Relaxed surfaces of ScS3Zr17Si28Cu6Ga2 (Amm2)

Miller indices refer to the conventional cell with roughly a = 3.6 Å, b = 3.6 Å, c = 136.4 Å. A slab's termination, or an adsorbate's site, needn't be the most stable one. Unless it was free, the lattice is the bulk crystal's, which may come from another functional.

A (001) slab (6 Cu, 2 Ga, 3 S, 1 Sc, 28 Si and 17 Zr atoms), relaxed in r2SCAN with the first 52 atoms held:
57
Lattice="3.6732 0 0 0 3.6925 0 0 0 81.8462" pbc="T T F"
Si 1.837 0 10.526
Si 0 1.846 10.526
Zr 0 0 12.661
Si 1.837 1.846 13.536
Cu 1.837 0 15.08
Cu 0 1.846 15.087
Si 0 0 16.489
Zr 1.837 1.846 17.637
Si 0 0 18.792
Cu 1.837 0 20.196
Cu 0 1.846 20.188
Si 1.837 1.846 21.745
Zr 0 0 22.609
Si 1.837 0 24.747
Si 0 1.846 24.742
Zr 1.837 1.846 26.897
Si 0 0 27.715
Si 1.837 0 29.278
Zr 0 1.846 29.968
Ga 0 0 32.193
Si 1.837 1.846 32.19
Zr 1.837 0 34.404
Si 0 1.846 35.137
Si 1.837 1.846 36.692
Zr 0 0 37.398
Zr 1.837 1.846 39.489
Si 0 0 40.194
Si 1.837 0 41.748
Zr 0 1.846 42.482
Si 0 0 44.694
Ga 1.837 1.846 44.692
Zr 1.837 0 46.915
Si 0 1.846 47.597
Si 1.837 1.846 49.16
Zr 0 0 49.994
Si 1.837 0 52.14
Si 0 1.846 52.136
Zr 1.837 1.846 54.286
Si 0 0 55.099
Si 1.837 0 56.642
Zr 0 1.846 57.411
Si 0 0 59.577
Si 1.837 1.846 59.583
Zr 1.837 0 61.695
Si 0 1.846 62.613
Cu 0 0 64.114
Cu 1.837 1.846 64.119
Si 1.837 0 65.619
Zr 0 1.846 66.542
Si 0 0 68.667
Si 1.837 1.846 68.672
Zr 1.837 0 70.797
S 0 0 7.468
Zr 1.837 1.846 8.369
S 0 1.846 71.78
Sc 0 1.846 74.245
S 1.837 0 74.654

A (001) slab with H added as an adsorbate (12 Cu, 4 Ga, 1 H, 6 S, 2 Sc, 56 Si and 34 Zr atoms), relaxed in r2SCAN with the first 106 atoms held:
115
Lattice="3.6732 3.6925 0 -3.6732 3.6925 0 0 0 81.8462" pbc="T T F"
S -1.837 3.692 5.942
S 1.837 3.692 5.942
Sc 0 1.846 6.352
Sc 0 5.539 6.352
S 0 1.846 8.816
S 0 5.539 8.816
Zr -1.837 3.692 9.8
Zr 1.837 3.692 9.8
Si 0 0 11.929
Si -1.837 1.846 11.924
Si 1.837 1.846 11.924
Si 0 3.692 11.929
Zr 0 1.846 14.054
Zr 0 5.539 14.054
Si -1.837 3.692 14.977
Si 1.837 3.692 14.977
Cu 0 0 16.482
Cu -1.837 1.846 16.478
Cu 1.837 1.846 16.478
Cu 0 3.692 16.482
Si 0 1.846 17.984
Si 0 5.539 17.984
Zr -1.837 3.692 18.901
Zr 1.837 3.692 18.901
Si 0 0 21.019
Si -1.837 1.846 21.013
Si 1.837 1.846 21.013
Si 0 3.692 21.019
Zr 0 1.846 23.185
Zr 0 5.539 23.185
Si -1.837 3.692 23.954
Si 1.837 3.692 23.954
Si 0 0 25.497
Si 0 3.692 25.497
Zr -1.837 1.846 26.311
Zr 1.837 1.846 26.311
Si 0 1.846 28.46
Si -1.837 3.692 28.456
Si 1.837 3.692 28.456
Si 0 5.539 28.46
Zr 0 0 30.602
Zr 0 3.692 30.602
Si -1.837 1.846 31.436
Si 1.837 1.846 31.436
Si 0 1.846 32.999
Si 0 5.539 32.999
Zr -1.837 3.692 33.681
Zr 1.837 3.692 33.681
Si 0 0 35.902
Ga -1.837 1.846 35.904
Ga 1.837 1.846 35.904
Si 0 3.692 35.902
Zr 0 1.846 38.114
Zr 0 5.539 38.114
Si -1.837 3.692 38.848
Si 1.837 3.692 38.848
Si 0 0 40.402
Si 0 3.692 40.402
Zr -1.837 1.846 41.108
Zr 1.837 1.846 41.108
Zr 0 0 43.198
Zr 0 3.692 43.198
Si -1.837 1.846 43.904
Si 1.837 1.846 43.904
Si 0 1.846 45.459
Si 0 5.539 45.459
Zr -1.837 3.692 46.192
Zr 1.837 3.692 46.192
Ga 0 0 48.403
Si -1.837 1.846 48.406
Si 1.837 1.846 48.406
Ga 0 3.692 48.403
Zr 0 1.846 50.629
Zr 0 5.539 50.629
Si -1.837 3.692 51.318
Si 1.837 3.692 51.318
Si 0 0 52.881
Si 0 3.692 52.881
Zr -1.837 1.846 53.699
Zr 1.837 1.846 53.699
Si -1.837 3.692 55.849
Si 1.837 3.692 55.849
Si 0 1.846 55.854
Si 0 5.539 55.854
Zr 0 0 57.987
Zr 0 3.692 57.987
Si -1.837 1.846 58.852
Si 1.837 1.846 58.852
Cu 0 1.846 60.408
Cu -1.837 3.692 60.4
Cu 1.837 3.692 60.4
Cu 0 5.539 60.408
Si 0 0 61.805
Si 0 3.692 61.805
Zr -1.837 1.846 62.959
Zr 1.837 1.846 62.959
Si 0 0 64.108
Si 0 3.692 64.108
Cu 0 1.846 65.509
Cu -1.837 3.692 65.517
Cu 1.837 3.692 65.517
Cu 0 5.539 65.509
Si -1.837 1.846 67.06
Si 1.837 1.846 67.06
Zr 0 0 67.935
Zr 0 3.692 67.935
Si -1.836 3.692 69.935
Si 0.001 1.846 70.078
Si 1.837 3.692 70.08
Si 0.001 5.539 70.078
H -1.835 3.692 71.5
Zr 1.838 1.92 72.246
Zr 1.838 5.465 72.246
S 0.052 3.692 73.244
S 3.625 3.692 73.245

A (001) slab with H added as an adsorbate (12 Cu, 4 Ga, 1 H, 6 S, 2 Sc, 56 Si and 34 Zr atoms), relaxed in r2SCAN with the first 108 atoms held:
115
Lattice="3.6732 3.6925 0 -3.6732 3.6925 0 0 0 81.8462" pbc="T T F"
S 0 0 6.218
S 0 3.692 6.218
Zr -1.837 1.846 7.119
Zr 1.837 1.846 7.119
Si 0 1.846 9.276
Si -1.837 3.692 9.276
Si 1.837 3.692 9.276
Si 0 5.539 9.276
Zr 0 0 11.411
Zr 0 3.692 11.411
Si -1.837 1.846 12.286
Si 1.837 1.846 12.286
Cu 0 1.846 13.837
Cu -1.837 3.692 13.83
Cu 1.837 3.692 13.83
Cu 0 5.539 13.837
Si 0 0 15.239
Si 0 3.692 15.239
Zr -1.837 1.846 16.387
Zr 1.837 1.846 16.387
Si 0 0 17.542
Si 0 3.692 17.542
Cu 0 1.846 18.938
Cu -1.837 3.692 18.946
Cu 1.837 3.692 18.946
Cu 0 5.539 18.938
Si -1.837 1.846 20.495
Si 1.837 1.846 20.495
Zr 0 0 21.359
Zr 0 3.692 21.359
Si 0 1.846 23.492
Si -1.837 3.692 23.497
Si 1.837 3.692 23.497
Si 0 5.539 23.492
Zr -1.837 1.846 25.647
Zr 1.837 1.846 25.647
Si 0 0 26.465
Si 0 3.692 26.465
Si -1.837 3.692 28.028
Si 1.837 3.692 28.028
Zr 0 1.846 28.718
Zr 0 5.539 28.718
Ga 0 0 30.943
Si -1.837 1.846 30.94
Si 1.837 1.846 30.94
Ga 0 3.692 30.943
Zr -1.837 3.692 33.154
Zr 1.837 3.692 33.154
Si 0 1.846 33.887
Si 0 5.539 33.887
Si -1.837 1.846 35.442
Si 1.837 1.846 35.442
Zr 0 0 36.148
Zr 0 3.692 36.148
Zr -1.837 1.846 38.239
Zr 1.837 1.846 38.239
Si 0 0 38.944
Si 0 3.692 38.944
Si -1.837 3.692 40.498
Si 1.837 3.692 40.498
Zr 0 1.846 41.232
Zr 0 5.539 41.232
Si 0 0 43.444
Ga -1.837 1.846 43.442
Ga 1.837 1.846 43.442
Si 0 3.692 43.444
Zr -1.837 3.692 45.665
Zr 1.837 3.692 45.665
Si 0 1.846 46.347
Si 0 5.539 46.347
Si -1.837 1.846 47.91
Si 1.837 1.846 47.91
Zr 0 0 48.744
Zr 0 3.692 48.744
Si 0 1.846 50.886
Si -1.837 3.692 50.89
Si 1.837 3.692 50.89
Si 0 5.539 50.886
Zr -1.837 1.846 53.036
Zr 1.837 1.846 53.036
Si 0 0 53.849
Si 0 3.692 53.849
Si -1.837 3.692 55.392
Si 1.837 3.692 55.392
Zr 0 1.846 56.161
Zr 0 5.539 56.161
Si 0 0 58.327
Si -1.837 1.846 58.333
Si 1.837 1.846 58.333
Si 0 3.692 58.327
Zr -1.837 3.692 60.445
Zr 1.837 3.692 60.445
Si 0 1.846 61.363
Si 0 5.539 61.363
Cu 0 0 62.864
Cu -1.837 1.846 62.869
Cu 1.837 1.846 62.869
Cu 0 3.692 62.864
Si -1.837 3.692 64.369
Si 1.837 3.692 64.369
Zr 0 1.846 65.292
Zr 0 5.539 65.292
Si 0 0 67.417
Si -1.837 1.846 67.422
Si 1.837 1.846 67.422
Si 0 3.692 67.417
Zr -1.837 3.692 69.547
Zr 1.837 3.692 69.547
S 0 1.846 70.402
S 0 5.539 70.373
Sc 0 5.539 72.83
S -1.837 3.692 72.876
S 1.837 3.692 72.876
Sc 0 1.846 73.114
H 0 1.846 74.932

A (001) slab with H added as an adsorbate (12 Cu, 4 Ga, 1 H, 6 S, 2 Sc, 56 Si and 34 Zr atoms), relaxed in r2SCAN with the first 108 atoms held:
115
Lattice="3.6732 3.6925 0 -3.6732 3.6925 0 0 0 81.8462" pbc="T T F"
S 0 0 6.218
S 0 3.692 6.218
Zr -1.837 1.846 7.119
Zr 1.837 1.846 7.119
Si 0 1.846 9.276
Si -1.837 3.692 9.276
Si 1.837 3.692 9.276
Si 0 5.539 9.276
Zr 0 0 11.411
Zr 0 3.692 11.411
Si -1.837 1.846 12.286
Si 1.837 1.846 12.286
Cu 0 1.846 13.837
Cu -1.837 3.692 13.83
Cu 1.837 3.692 13.83
Cu 0 5.539 13.837
Si 0 0 15.239
Si 0 3.692 15.239
Zr -1.837 1.846 16.387
Zr 1.837 1.846 16.387
Si 0 0 17.542
Si 0 3.692 17.542
Cu 0 1.846 18.938
Cu -1.837 3.692 18.946
Cu 1.837 3.692 18.946
Cu 0 5.539 18.938
Si -1.837 1.846 20.495
Si 1.837 1.846 20.495
Zr 0 0 21.359
Zr 0 3.692 21.359
Si 0 1.846 23.492
Si -1.837 3.692 23.497
Si 1.837 3.692 23.497
Si 0 5.539 23.492
Zr -1.837 1.846 25.647
Zr 1.837 1.846 25.647
Si 0 0 26.465
Si 0 3.692 26.465
Si -1.837 3.692 28.028
Si 1.837 3.692 28.028
Zr 0 1.846 28.718
Zr 0 5.539 28.718
Ga 0 0 30.943
Si -1.837 1.846 30.94
Si 1.837 1.846 30.94
Ga 0 3.692 30.943
Zr -1.837 3.692 33.154
Zr 1.837 3.692 33.154
Si 0 1.846 33.887
Si 0 5.539 33.887
Si -1.837 1.846 35.442
Si 1.837 1.846 35.442
Zr 0 0 36.148
Zr 0 3.692 36.148
Zr -1.837 1.846 38.239
Zr 1.837 1.846 38.239
Si 0 0 38.944
Si 0 3.692 38.944
Si -1.837 3.692 40.498
Si 1.837 3.692 40.498
Zr 0 1.846 41.232
Zr 0 5.539 41.232
Si 0 0 43.444
Ga -1.837 1.846 43.442
Ga 1.837 1.846 43.442
Si 0 3.692 43.444
Zr -1.837 3.692 45.665
Zr 1.837 3.692 45.665
Si 0 1.846 46.347
Si 0 5.539 46.347
Si -1.837 1.846 47.91
Si 1.837 1.846 47.91
Zr 0 0 48.744
Zr 0 3.692 48.744
Si 0 1.846 50.886
Si -1.837 3.692 50.89
Si 1.837 3.692 50.89
Si 0 5.539 50.886
Zr -1.837 1.846 53.036
Zr 1.837 1.846 53.036
Si 0 0 53.849
Si 0 3.692 53.849
Si -1.837 3.692 55.392
Si 1.837 3.692 55.392
Zr 0 1.846 56.161
Zr 0 5.539 56.161
Si 0 0 58.327
Si -1.837 1.846 58.333
Si 1.837 1.846 58.333
Si 0 3.692 58.327
Zr -1.837 3.692 60.445
Zr 1.837 3.692 60.445
Si 0 1.846 61.363
Si 0 5.539 61.363
Cu 0 0 62.864
Cu -1.837 1.846 62.869
Cu 1.837 1.846 62.869
Cu 0 3.692 62.864
Si -1.837 3.692 64.369
Si 1.837 3.692 64.369
Zr 0 1.846 65.292
Zr 0 5.539 65.292
Si 0 0 67.417
Si -1.837 1.846 67.422
Si 1.837 1.846 67.422
Si 0 3.692 67.417
Zr -1.837 3.692 69.547
Zr 1.837 3.692 69.547
S -0.05 1.846 70.354
S 0.05 5.539 70.354
S 1.837 3.503 72.596
S -1.837 3.882 72.596
Sc -0.25 1.846 72.89
Sc 0.25 5.539 72.89
H -1.837 1.846 74.236

A (001) slab (12 Cu, 4 Ga, 6 S, 2 Sc, 56 Si and 34 Zr atoms), relaxed in r2SCAN with the first 108 atoms held:
114
Lattice="3.6732 3.6925 0 -3.6732 3.6925 0 0 0 81.8462" pbc="T T F"
S 0 0 6.218
S 0 3.692 6.218
Zr -1.837 1.846 7.119
Zr 1.837 1.846 7.119
Si 0 1.846 9.276
Si -1.837 3.692 9.276
Si 1.837 3.692 9.276
Si 0 5.539 9.276
Zr 0 0 11.411
Zr 0 3.692 11.411
Si -1.837 1.846 12.286
Si 1.837 1.846 12.286
Cu 0 1.846 13.837
Cu -1.837 3.692 13.83
Cu 1.837 3.692 13.83
Cu 0 5.539 13.837
Si 0 0 15.239
Si 0 3.692 15.239
Zr -1.837 1.846 16.387
Zr 1.837 1.846 16.387
Si 0 0 17.542
Si 0 3.692 17.542
Cu 0 1.846 18.938
Cu -1.837 3.692 18.946
Cu 1.837 3.692 18.946
Cu 0 5.539 18.938
Si -1.837 1.846 20.495
Si 1.837 1.846 20.495
Zr 0 0 21.359
Zr 0 3.692 21.359
Si 0 1.846 23.492
Si -1.837 3.692 23.497
Si 1.837 3.692 23.497
Si 0 5.539 23.492
Zr -1.837 1.846 25.647
Zr 1.837 1.846 25.647
Si 0 0 26.465
Si 0 3.692 26.465
Si -1.837 3.692 28.028
Si 1.837 3.692 28.028
Zr 0 1.846 28.718
Zr 0 5.539 28.718
Ga 0 0 30.943
Si -1.837 1.846 30.94
Si 1.837 1.846 30.94
Ga 0 3.692 30.943
Zr -1.837 3.692 33.154
Zr 1.837 3.692 33.154
Si 0 1.846 33.887
Si 0 5.539 33.887
Si -1.837 1.846 35.442
Si 1.837 1.846 35.442
Zr 0 0 36.148
Zr 0 3.692 36.148
Zr -1.837 1.846 38.239
Zr 1.837 1.846 38.239
Si 0 0 38.944
Si 0 3.692 38.944
Si -1.837 3.692 40.498
Si 1.837 3.692 40.498
Zr 0 1.846 41.232
Zr 0 5.539 41.232
Si 0 0 43.444
Ga -1.837 1.846 43.442
Ga 1.837 1.846 43.442
Si 0 3.692 43.444
Zr -1.837 3.692 45.665
Zr 1.837 3.692 45.665
Si 0 1.846 46.347
Si 0 5.539 46.347
Si -1.837 1.846 47.91
Si 1.837 1.846 47.91
Zr 0 0 48.744
Zr 0 3.692 48.744
Si 0 1.846 50.886
Si -1.837 3.692 50.89
Si 1.837 3.692 50.89
Si 0 5.539 50.886
Zr -1.837 1.846 53.036
Zr 1.837 1.846 53.036
Si 0 0 53.849
Si 0 3.692 53.849
Si -1.837 3.692 55.392
Si 1.837 3.692 55.392
Zr 0 1.846 56.161
Zr 0 5.539 56.161
Si 0 0 58.327
Si -1.837 1.846 58.333
Si 1.837 1.846 58.333
Si 0 3.692 58.327
Zr -1.837 3.692 60.445
Zr 1.837 3.692 60.445
Si 0 1.846 61.363
Si 0 5.539 61.363
Cu 0 0 62.864
Cu -1.837 1.846 62.869
Cu 1.837 1.846 62.869
Cu 0 3.692 62.864
Si -1.837 3.692 64.369
Si 1.837 3.692 64.369
Zr 0 1.846 65.292
Zr 0 5.539 65.292
Si 0 0 67.417
Si -1.837 1.846 67.422
Si 1.837 1.846 67.422
Si 0 3.692 67.417
Zr -1.837 3.692 69.547
Zr 1.837 3.692 69.547
S 0 1.846 70.54
S 0 5.539 70.54
Sc 0 1.846 73.006
Sc 0 5.539 73.006
S -1.837 3.692 73.413
S 1.837 3.692 73.413

A (001) slab with CO added as an adsorbate (1 C, 12 Cu, 4 Ga, 1 O, 6 S, 2 Sc, 56 Si and 34 Zr atoms), relaxed in r2SCAN with the first 106 atoms held:
116
Lattice="3.6732 3.6925 0 -3.6732 3.6925 0 0 0 81.8462" pbc="T T F"
S -1.837 3.692 5.942
S 1.837 3.692 5.942
Sc 0 1.846 6.352
Sc 0 5.539 6.352
S 0 1.846 8.816
S 0 5.539 8.816
Zr -1.837 3.692 9.8
Zr 1.837 3.692 9.8
Si 0 0 11.929
Si -1.837 1.846 11.924
Si 1.837 1.846 11.924
Si 0 3.692 11.929
Zr 0 1.846 14.054
Zr 0 5.539 14.054
Si -1.837 3.692 14.977
Si 1.837 3.692 14.977
Cu 0 0 16.482
Cu -1.837 1.846 16.478
Cu 1.837 1.846 16.478
Cu 0 3.692 16.482
Si 0 1.846 17.984
Si 0 5.539 17.984
Zr -1.837 3.692 18.901
Zr 1.837 3.692 18.901
Si 0 0 21.019
Si -1.837 1.846 21.013
Si 1.837 1.846 21.013
Si 0 3.692 21.019
Zr 0 1.846 23.185
Zr 0 5.539 23.185
Si -1.837 3.692 23.954
Si 1.837 3.692 23.954
Si 0 0 25.497
Si 0 3.692 25.497
Zr -1.837 1.846 26.311
Zr 1.837 1.846 26.311
Si 0 1.846 28.46
Si -1.837 3.692 28.456
Si 1.837 3.692 28.456
Si 0 5.539 28.46
Zr 0 0 30.602
Zr 0 3.692 30.602
Si -1.837 1.846 31.436
Si 1.837 1.846 31.436
Si 0 1.846 32.999
Si 0 5.539 32.999
Zr -1.837 3.692 33.681
Zr 1.837 3.692 33.681
Si 0 0 35.902
Ga -1.837 1.846 35.904
Ga 1.837 1.846 35.904
Si 0 3.692 35.902
Zr 0 1.846 38.114
Zr 0 5.539 38.114
Si -1.837 3.692 38.848
Si 1.837 3.692 38.848
Si 0 0 40.402
Si 0 3.692 40.402
Zr -1.837 1.846 41.108
Zr 1.837 1.846 41.108
Zr 0 0 43.198
Zr 0 3.692 43.198
Si -1.837 1.846 43.904
Si 1.837 1.846 43.904
Si 0 1.846 45.459
Si 0 5.539 45.459
Zr -1.837 3.692 46.192
Zr 1.837 3.692 46.192
Ga 0 0 48.403
Si -1.837 1.846 48.406
Si 1.837 1.846 48.406
Ga 0 3.692 48.403
Zr 0 1.846 50.629
Zr 0 5.539 50.629
Si -1.837 3.692 51.318
Si 1.837 3.692 51.318
Si 0 0 52.881
Si 0 3.692 52.881
Zr -1.837 1.846 53.699
Zr 1.837 1.846 53.699
Si -1.837 3.692 55.849
Si 1.837 3.692 55.849
Si 0 1.846 55.854
Si 0 5.539 55.854
Zr 0 0 57.987
Zr 0 3.692 57.987
Si -1.837 1.846 58.852
Si 1.837 1.846 58.852
Cu 0 1.846 60.408
Cu -1.837 3.692 60.4
Cu 1.837 3.692 60.4
Cu 0 5.539 60.408
Si 0 0 61.805
Si 0 3.692 61.805
Zr -1.837 1.846 62.959
Zr 1.837 1.846 62.959
Si 0 0 64.108
Si 0 3.692 64.108
Cu 0 1.846 65.509
Cu -1.837 3.692 65.517
Cu 1.837 3.692 65.517
Cu 0 5.539 65.509
Si -1.837 1.846 67.06
Si 1.837 1.846 67.06
Zr 0 0 67.935
Zr 0 3.692 67.935
Si -0.006 1.846 70.078
Si -1.836 3.685 70.082
Si 1.837 3.7 70.082
Si 0.007 5.539 70.082
Zr -1.832 1.846 72.258
Zr 1.835 1.846 72.256
S 0.001 3.697 73.157
S 0.001 7.38 73.157
C -1.834 5.539 74.668
O -1.834 5.539 75.796
